Relaxed surfaces of CsTaB2O6 (Pmn21)

Miller indices refer to the conventional cell with roughly a = 7.5 Å, b = 3.9 Å, c = 9.8 Å. A slab's termination, or an adsorbate's site, needn't be the most stable one. Unless it was free, the lattice is the bulk crystal's, which may come from another functional.

A (010) slab (12 B, 6 Cs, 36 O and 6 Ta atoms), relaxed in r2SCAN:
60
Lattice="7.6062 0 0 0 9.8346 0 0 0 28.4037" pbc="T T F"
O 3.803 5.327 8.21
Cs 3.803 8.337 8.231
O 3.803 1.442 9.911
Ta 3.803 4.976 9.932
O 1.434 1.313 10.024
O 6.172 1.313 10.024
B 2.564 2.11 9.968
B 5.042 2.11 9.968
O 2.474 3.449 9.999
O 5.132 3.449 9.999
O 1.309 8.448 10.083
O 6.298 8.448 10.083
B 1.239 7.076 10.241
B 6.367 7.076 10.241
O 2.36 6.341 10.323
O 5.247 6.341 10.323
O 0 6.452 10.338
Ta 0 0.082 10.481
Cs 0 3.873 11.907
O 3.803 4.85 12.142
O 0 0.097 12.249
Cs 3.803 8.694 12.27
Ta 3.803 4.905 13.931
O 2.353 6.216 14.117
O 5.253 6.216 14.117
O 3.803 1.418 14.224
B 2.564 2.069 14.235
B 5.043 2.069 14.235
O 2.468 3.421 14.205
O 5.138 3.421 14.205
O 0 6.336 14.179
B 1.24 6.987 14.168
B 6.367 6.987 14.168
O 1.335 8.338 14.199
O 6.271 8.338 14.199
O 1.45 1.299 14.286
O 6.156 1.299 14.286
Ta 0 9.822 14.473
Cs 0 3.776 16.134
O 3.803 5.014 16.155
O 0 9.768 16.261
Cs 3.803 8.79 16.497
Ta 3.803 4.999 17.923
O 1.443 1.423 18.08
O 6.163 1.423 18.08
O 3.803 1.535 18.066
B 2.564 2.159 18.163
B 5.042 2.159 18.163
O 2.494 3.531 18.321
O 5.112 3.531 18.321
O 2.369 6.23 18.38
O 5.237 6.23 18.38
B 1.239 7.028 18.435
B 6.367 7.028 18.435
O 1.329 8.366 18.405
O 6.277 8.366 18.405
Ta 0 0.059 18.471
O 0 6.359 18.492
O 0 0.41 20.193
Cs 0 3.42 20.172
